Relaxed structures: Zr2Pd2Au

Films of Zr2Pd2Au with (001) faces were cut to different thicknesses. Each has the bulk's composition, and bare surfaces. Indices refer to the conventional cell of the ordered crystal (Cmcm). The in-plane lattice was held at the bulk's, and all atoms relaxed.

Zr2Pd2Au (Cmcm), relaxed in PBEsol:
{"group": "Cmcm", "cell": {"a": 14.83, "b": 4.946, "c": 4.865}, "sites": [["Au", "4c", 0, 0.2971, 0.25], ["Pd", "8g", 0.1986, 0.2776, 0.25], ["Zr", "8g", 0.1128, 0.2317, 0.75]]}

The (001) surface of Zr2Pd2Au (Cmcm), 4.9 Å film, relaxed in r2SCAN:
10
Lattice="7.896 0.0086 0 -1.5754 4.7239 0 0 0 15.4327" pbc="T T F"
Zr 5.059 2.999 6.536
Zr 0.474 4.095 6.536
Pd 4.724 0.263 6.568
Pd 2.384 2.107 6.568
Au -0.394 1.181 6.695
Au -1.182 3.543 8.738
Zr 5.846 0.637 8.897
Zr 1.262 1.733 8.897
Pd 3.937 2.625 8.865
Pd 1.596 4.469 8.865

The (001) surface of Zr2Pd2Au (Cmcm), 4.9 Å film, relaxed in PBEsol:
10
Lattice="7.8162 -0.0009 0 -1.5651 4.693 0 0 0 15.4327" pbc="T T F"
Zr 5.011 2.975 6.531
Zr 0.457 4.064 6.531
Pd 4.673 0.255 6.583
Pd 2.36 2.091 6.583
Au -0.391 1.173 6.701
Au -1.174 3.52 8.731
Zr 5.794 0.628 8.902
Zr 1.24 1.717 8.902
Pd 3.891 2.601 8.85
Pd 1.578 4.437 8.85

The (001) surface of Zr2Pd2Au (Cmcm), 7.3 Å film, relaxed in r2SCAN:
15
Lattice="7.896 0.0086 0 -1.5754 4.7239 0 0 0 17.8658" pbc="T T F"
Zr 5.094 3.061 6.512
Zr 0.409 4.123 6.512
Pd 4.677 0.297 6.577
Au -0.409 1.226 6.633
Pd 2.402 2.163 6.577
Zr 5.857 0.691 8.933
Zr 1.221 1.77 8.933
Pd 3.919 2.669 8.932
Au -1.197 3.588 8.932
Pd 1.584 4.515 8.932
Au -0.409 1.226 11.233
Pd 4.677 0.297 11.289
Pd 2.402 2.163 11.289
Zr 5.094 3.061 11.353
Zr 0.409 4.123 11.353

The (001) surface of Zr2Pd2Au (Cmcm), 7.3 Å film, relaxed in PBEsol:
15
Lattice="7.8162 -0.0009 0 -1.5651 4.693 0 0 0 17.8658" pbc="T T F"
Zr 5.042 3.035 6.521
Zr 0.396 4.093 6.521
Pd 4.624 0.288 6.595
Au -0.406 1.218 6.646
Pd 2.379 2.147 6.595
Zr 5.801 0.68 8.932
Zr 1.203 1.754 8.932
Pd 3.876 2.646 8.933
Au -1.189 3.564 8.934
Pd 1.563 4.482 8.933
Au -0.406 1.218 11.219
Pd 4.624 0.288 11.27
Pd 2.379 2.147 11.27
Zr 5.042 3.035 11.344
Zr 0.397 4.094 11.344

The (001) surface of Zr2Pd2Au (Cmcm), 9.7 Å film, relaxed in r2SCAN:
20
Lattice="7.896 0.0086 0 -1.5754 4.7239 0 0 0 20.2975" pbc="T T F"
Zr 5.062 3.001 6.47
Zr 0.47 4.095 6.47
Pd 4.699 0.256 6.567
Au -0.394 1.182 6.621
Pd 2.409 2.117 6.567
Au -1.182 3.543 8.698
Zr 5.898 0.655 8.929
Zr 1.21 1.716 8.929
Pd 3.923 2.621 8.912
Pd 1.61 4.474 8.912
Pd 4.711 0.259 11.386
Pd 2.398 2.112 11.386
Zr 5.11 3.016 11.369
Zr 0.423 4.078 11.369
Au -0.394 1.181 11.599
Pd 3.912 2.616 13.731
Au -1.181 3.542 13.677
Pd 1.622 4.477 13.731
Zr 5.85 0.638 13.828
Zr 1.259 1.731 13.828

The (001) surface of Zr2Pd2Au (Cmcm), 9.7 Å film, relaxed in PBEsol:
20
Lattice="7.8162 -0.0009 0 -1.5651 4.693 0 0 0 20.2975" pbc="T T F"
Zr 5.015 2.975 6.485
Zr 0.454 4.062 6.485
Pd 4.65 0.246 6.595
Au -0.391 1.172 6.647
Pd 2.385 2.098 6.595
Au -1.174 3.52 8.718
Zr 5.841 0.644 8.943
Zr 1.192 1.701 8.943
Pd 3.876 2.596 8.918
Pd 1.592 4.442 8.918
Pd 4.659 0.25 11.38
Pd 2.375 2.096 11.38
Zr 5.059 2.991 11.354
Zr 0.41 4.048 11.354
Au -0.391 1.173 11.579
Pd 3.866 2.594 13.703
Au -1.174 3.521 13.65
Pd 1.601 4.446 13.703
Zr 5.797 0.631 13.813
Zr 1.236 1.717 13.813
